Relaxed structures from a DFT study of these cases:
- bulk wurtzite AlN; stress-free
- bulk fcc Au; stress-free
- a shorted capacitor of wurtzite AlN (0001) between Au(111) electrodes; 8 cation planes thick, fcc Au strained to fit the film, abrupt single-domain model

They can include metastable forms, forms that only their symmetry keeps from distorting, and reference structures, such as a clean host or a free molecule. Many lattices were held, and may come from another functional. Learned potentials proposed many of the starting structures, and made any amorphous part.

A periodic stack of film and electrode (8 Al, 5 Au and 8 N atoms), relaxed in r2SCAN+rVV10 with its third lattice vector free:
21
Lattice="3.1007 0 0 -1.5503 2.6853 0 -0.1266 0.23 30.9687" pbc="T T T"
N -0.022 0.056 1.838
Al 1.528 0.952 2.404
N 1.524 0.955 4.31
Al -0.026 0.06 4.879
N -0.028 0.058 6.785
Al 1.523 0.953 7.356
N 1.522 0.952 9.262
Al -1.578 2.742 9.831
N -1.577 2.741 11.737
Al 1.524 0.95 12.306
N 1.527 0.95 14.211
Al -1.573 2.74 14.781
N -1.573 2.743 16.688
Al 1.53 0.954 17.305
Au -0.121 1.954 19.535
Au 1.43 1.076 21.782
Au 2.976 0.201 23.941
Au -0.129 2.017 26.093
Au 1.427 1.144 28.245
N 1.407 1.178 30.393
Al -0.143 0.283 30.893
